Relaxed structures: Fm-3m Rh(100) on I-42d AgGaS2(101)

10 cells of Rh(100) on 2 of AgGaS2(101), with [01-3] along [010]; the film is strained by −1.7% and −4.4% in the plane and +2.7% along its normal. The learned potential PET-MAD placed the film on the substrate, for up to three pairs of terminations. DFT then relaxed up to 6 Å on each side of the interface, with the rest of the substrate held and the rest of the film rigid, and the same atoms of each slab alone.

The interface (Ag20Ga20Rh70S40), relaxed in r2SCAN+rVV10:
150
Lattice="5.7346 0 0 0 11.8003 0 0 0 50.4" pbc="T T F"
S 0.87 5.686 6.83
S 3.737 11.586 6.83
Ag 2.686 4.28 7.291
Ag 5.554 10.181 7.291
Ag 5.454 1.109 8.075
Ag 2.586 7.009 8.075
S 4.417 3.369 8.604
S 1.55 9.27 8.604
Ga 0.081 5.209 8.868
Ga 2.948 11.109 8.868
S 1.679 1.091 9.595
S 4.546 6.991 9.595
Ga 2.863 2.936 10.248
Ga 5.731 8.836 10.248
S 1.426 4.65 10.665
S 4.293 10.55 10.665
Ag 0.019 0.664 11.469
Ag 2.886 6.564 11.469
S 4.084 2.476 12.112
S 1.216 8.376 12.112
Ag 0 4.3 12.739
Ag 2.867 10.2 12.739
S 1.434 0.329 13.555
S 4.301 6.229 13.555
Ga 2.867 2.046 13.992
Ga 0 7.947 13.992
S 1.651 3.87 14.618
S 4.518 9.77 14.618
Ga 2.867 5.693 15.245
Ga 0 11.593 15.245
S 4.301 1.511 15.681
S 1.434 7.411 15.681
Ag 0 3.44 16.498
Ag 2.867 9.34 16.498
S 4.084 5.263 17.124
S 1.216 11.163 17.124
Ag 2.867 1.186 17.751
Ag 0 7.087 17.751
S 1.434 3.115 18.567
S 4.301 9.015 18.567
Ga 2.867 4.833 19.003
Ga 0 10.733 19.003
S 4.518 0.756 19.63
S 1.651 6.657 19.63
Ga 0 2.58 20.256
Ga 2.867 8.48 20.256
S 4.301 4.298 20.693
S 1.434 10.198 20.693
Ag 2.867 0.326 21.509
Ag 0 6.227 21.509
S 1.216 2.15 22.136
S 4.084 8.05 22.136
Ag 2.867 3.973 22.762
Ag 0 9.873 22.762
S 4.301 0.002 23.579
S 1.434 5.902 23.579
Ga 0 1.72 24.015
Ga 2.867 7.62 24.015
S 4.518 3.543 24.642
S 1.651 9.443 24.642
Ga 0 5.367 25.268
Ga 2.867 11.267 25.268
S 1.367 1.121 25.726
S 4.364 7.134 25.651
Ag 2.644 3.149 26.322
Ag 5.587 9.261 26.463
S 1.348 5.131 27.074
S 3.862 10.847 27.311
Ag 3.069 7.031 27.763
Ag 0.062 0.555 27.859
S 4.412 2.751 28.149
S 1.355 8.679 28.43
Ga 0.007 4.461 28.742
Ga 2.656 10.285 29.426
S 4.521 6.198 29.599
S 1.676 0.549 29.793
Ga 0.649 7.476 30.237
Ga 4.109 2.307 30.298
S 1.436 3.852 30.573
S 4.986 10.634 30.616
Rh 2.149 1.868 31.68
Rh 4.422 6.592 31.945
Rh 3.237 10.061 31.9
Rh 1.048 11.292 31.863
Rh 3.318 4.242 31.971
Rh 1.005 5.494 32.042
Rh 4.458 0.651 32.054
Rh 5.598 3.059 32.061
Rh 2.187 7.775 32.118
Rh 5.603 8.939 32.064
Rh 2.714 0.103 33.92
Rh 0.449 1.276 33.94
Rh 3.868 2.446 33.915
Rh 5.01 4.82 33.942
Rh 1.606 3.63 33.95
Rh 2.737 6 33.967
Rh 0.439 7.178 33.96
Rh 3.895 8.353 33.962
Rh 1.6 9.551 33.955
Rh 5.035 10.72 33.958
Rh 4.452 0.696 35.866
Rh 2.16 1.865 35.877
Rh 5.606 3.044 35.859
Rh 3.316 4.228 35.889
Rh 1.02 5.396 35.895
Rh 4.463 6.59 35.874
Rh 2.159 7.769 35.885
Rh 5.599 8.959 35.915
Rh 3.308 10.138 35.875
Rh 1.013 11.312 35.873
Rh 2.736 0.1 37.829
Rh 0.442 1.28 37.829
Rh 3.882 2.46 37.829
Rh 1.589 3.64 37.829
Rh 5.029 4.82 37.829
Rh 2.736 6 37.829
Rh 0.442 7.18 37.829
Rh 3.882 8.36 37.829
Rh 1.589 9.54 37.829
Rh 5.029 10.72 37.829
Rh 4.456 0.69 39.772
Rh 2.162 1.87 39.772
Rh 5.603 3.05 39.772
Rh 3.309 4.23 39.772
Rh 1.015 5.41 39.772
Rh 4.456 6.59 39.772
Rh 2.162 7.77 39.772
Rh 5.603 8.95 39.772
Rh 3.309 10.13 39.772
Rh 1.015 11.31 39.772
Rh 2.736 0.096 41.708
Rh 0.442 1.277 41.708
Rh 3.883 2.457 41.708
Rh 1.589 3.637 41.708
Rh 5.03 4.817 41.708
Rh 2.736 5.997 41.708
Rh 0.442 7.177 41.708
Rh 3.883 8.357 41.708
Rh 1.589 9.537 41.708
Rh 5.03 10.717 41.708
Rh 4.458 0.687 43.598
Rh 2.164 1.867 43.598
Rh 5.605 3.047 43.598
Rh 3.311 4.227 43.598
Rh 1.017 5.407 43.598
Rh 4.458 6.587 43.598
Rh 2.164 7.767 43.598
Rh 5.605 8.947 43.598
Rh 3.311 10.127 43.598
Rh 1.017 11.307 43.598

The strained slab of Fm-3m Rh(100) alone (Rh70), relaxed in r2SCAN+rVV10:
70
Lattice="5.7346 0 0 0 11.8003 0 0 0 25.6" pbc="T T F"
Rh 4.464 0.689 7.031
Rh 2.17 1.869 7.033
Rh 5.611 3.049 7.031
Rh 3.317 4.229 7.031
Rh 1.024 5.41 7.031
Rh 4.464 6.589 7.031
Rh 2.171 7.77 7.03
Rh 5.612 8.951 7.031
Rh 3.317 10.129 7.032
Rh 1.024 11.311 7.032
Rh 2.742 0.099 8.923
Rh 0.448 1.279 8.923
Rh 3.889 2.459 8.922
Rh 1.595 3.639 8.922
Rh 5.036 4.819 8.922
Rh 2.742 5.999 8.923
Rh 0.448 7.179 8.921
Rh 3.889 8.359 8.922
Rh 1.595 9.539 8.923
Rh 5.036 10.719 8.921
Rh 4.462 0.69 10.859
Rh 2.168 1.871 10.86
Rh 5.609 3.051 10.86
Rh 3.315 4.231 10.86
Rh 1.021 5.411 10.859
Rh 4.462 6.591 10.86
Rh 2.168 7.771 10.86
Rh 5.609 8.951 10.859
Rh 3.315 10.131 10.86
Rh 1.021 11.311 10.86
Rh 2.742 0.102 12.801
Rh 0.448 1.282 12.801
Rh 3.889 2.462 12.801
Rh 1.595 3.642 12.801
Rh 5.036 4.822 12.801
Rh 2.742 6.003 12.801
Rh 0.448 7.183 12.801
Rh 3.889 8.363 12.801
Rh 1.595 9.543 12.801
Rh 5.036 10.723 12.801
Rh 4.462 0.692 14.744
Rh 2.168 1.872 14.744
Rh 5.609 3.052 14.744
Rh 3.315 4.232 14.744
Rh 1.022 5.412 14.744
Rh 4.462 6.592 14.744
Rh 2.168 7.772 14.744
Rh 5.609 8.952 14.744
Rh 3.315 10.132 14.744
Rh 1.022 11.312 14.744
Rh 2.742 0.099 16.68
Rh 0.449 1.279 16.68
Rh 3.889 2.459 16.68
Rh 1.595 3.639 16.68
Rh 5.036 4.819 16.68
Rh 2.742 5.999 16.68
Rh 0.449 7.179 16.68
Rh 3.889 8.359 16.68
Rh 1.595 9.539 16.68
Rh 5.036 10.719 16.68
Rh 4.465 0.69 18.57
Rh 2.171 1.87 18.57
Rh 5.611 3.05 18.57
Rh 3.317 4.23 18.57
Rh 1.024 5.41 18.57
Rh 4.465 6.59 18.57
Rh 2.171 7.77 18.57
Rh 5.611 8.95 18.57
Rh 3.317 10.13 18.57
Rh 1.024 11.31 18.57

The interface (Ag20Ga20Rh70S40), relaxed in r2SCAN+rVV10:
150
Lattice="5.7346 0 0 0 11.8003 0 0 0 50.4" pbc="T T F"
S 4.384 3.413 6.701
S 1.516 9.313 6.701
S 1.589 1.16 7.497
S 4.456 7.06 7.497
Ga 5.394 5.062 7.712
Ga 2.527 10.963 7.712
Ga 2.873 2.864 8.267
Ga 0.005 8.764 8.267
S 1.555 4.713 8.827
S 4.422 10.613 8.827
Ag 0.126 0.816 9.536
Ag 2.994 6.716 9.536
S 4.058 2.475 10.206
S 1.191 8.375 10.206
Ag 5.728 4.291 10.799
Ag 2.861 10.191 10.799
S 1.434 0.329 11.654
S 4.301 6.229 11.654
Ga 2.867 2.046 12.09
Ga 0 7.947 12.09
S 1.651 3.87 12.717
S 4.518 9.77 12.717
Ga 2.867 5.693 13.343
Ga 0 11.593 13.343
S 4.301 1.511 13.78
S 1.434 7.411 13.78
Ag 0 3.44 14.596
Ag 2.867 9.34 14.596
S 4.084 5.263 15.223
S 1.216 11.163 15.223
Ag 2.867 1.186 15.849
Ag 0 7.087 15.849
S 1.434 3.115 16.666
S 4.301 9.015 16.666
Ga 2.867 4.833 17.102
Ga 0 10.733 17.102
S 4.518 0.756 17.729
S 1.651 6.657 17.729
Ga 0 2.58 18.355
Ga 2.867 8.48 18.355
S 4.301 4.298 18.792
S 1.434 10.198 18.792
Ag 2.867 0.326 19.608
Ag 0 6.227 19.608
S 1.216 2.15 20.235
S 4.084 8.05 20.235
Ag 2.867 3.973 20.861
Ag 0 9.873 20.861
S 4.301 0.002 21.677
S 1.434 5.902 21.677
Ga 0 1.72 22.114
Ga 2.867 7.62 22.114
S 4.518 3.543 22.741
S 1.651 9.443 22.741
Ga 0 5.367 23.367
Ga 2.867 11.267 23.367
S 1.434 1.184 23.804
S 4.301 7.085 23.804
Ag 2.867 3.113 24.62
Ag 0 9.014 24.62
S 1.216 4.937 25.247
S 4.084 10.837 25.247
Ag 5.702 0.88 25.846
Ag 2.751 6.868 25.825
S 4.299 2.785 26.754
S 1.369 8.738 26.796
Ga 5.661 4.609 27.081
Ga 2.901 10.402 27.152
S 1.611 0.457 27.734
S 4.436 6.421 27.698
Ga 2.718 2.355 28.357
Ga 5.714 8.154 28.578
S 1.501 4.244 28.662
S 4.3 9.988 28.904
Ag 0.158 0.399 29.834
Ag 5.409 3.239 30.019
Ag 3.762 5.575 29.952
Ag 1.966 10.119 30.069
S 0.671 7.03 30.649
S 2.96 2.013 30.752
Rh 2.355 0.232 32.12
Rh 4.711 1.42 32.1
Rh 3.522 3.843 32.112
Rh 0.085 5.027 32.147
Rh 4.643 7.388 32.118
Rh 1.227 2.642 32.177
Rh 2.374 6.203 32.17
Rh 1.252 8.594 32.189
Rh 3.573 9.713 32.221
Rh 0.064 10.872 32.218
Rh 0.655 0.874 34.087
Rh 2.96 2.051 34.076
Rh 5.252 3.248 34.065
Rh 1.802 4.417 34.066
Rh 4.087 5.59 34.065
Rh 0.648 6.778 34.092
Rh 2.961 7.955 34.098
Rh 5.251 9.134 34.116
Rh 1.816 10.323 34.093
Rh 4.099 11.498 34.09
Rh 2.388 0.297 36.045
Rh 4.674 1.471 36.01
Rh 1.23 2.648 36.015
Rh 3.521 3.829 36.015
Rh 0.082 5.003 36.018
Rh 2.377 6.183 36.009
Rh 4.668 7.365 36.034
Rh 1.227 8.54 36.044
Rh 3.521 9.729 36.027
Rh 0.091 10.91 36.017
Rh 0.658 0.878 37.973
Rh 2.951 2.058 37.973
Rh 5.245 3.238 37.973
Rh 1.804 4.418 37.973
Rh 4.098 5.598 37.973
Rh 0.658 6.778 37.973
Rh 2.951 7.958 37.973
Rh 5.245 9.138 37.973
Rh 1.804 10.318 37.973
Rh 4.098 11.498 37.973
Rh 2.378 0.288 39.915
Rh 4.672 1.468 39.915
Rh 1.231 2.648 39.915
Rh 3.525 3.828 39.915
Rh 0.084 5.008 39.915
Rh 2.378 6.188 39.915
Rh 4.672 7.368 39.915
Rh 1.231 8.548 39.915
Rh 3.525 9.728 39.915
Rh 0.084 10.908 39.915
Rh 0.658 0.881 41.851
Rh 2.952 2.061 41.851
Rh 5.246 3.241 41.851
Rh 1.805 4.421 41.851
Rh 4.099 5.601 41.851
Rh 0.658 6.781 41.851
Rh 2.952 7.961 41.851
Rh 5.246 9.141 41.851
Rh 1.805 10.321 41.851
Rh 4.099 11.501 41.851
Rh 2.38 0.29 43.742
Rh 4.674 1.47 43.742
Rh 1.233 2.65 43.742
Rh 3.527 3.83 43.742
Rh 0.086 5.011 43.742
Rh 2.38 6.191 43.742
Rh 4.674 7.371 43.742
Rh 1.233 8.551 43.742
Rh 3.527 9.731 43.742
Rh 0.086 10.911 43.742
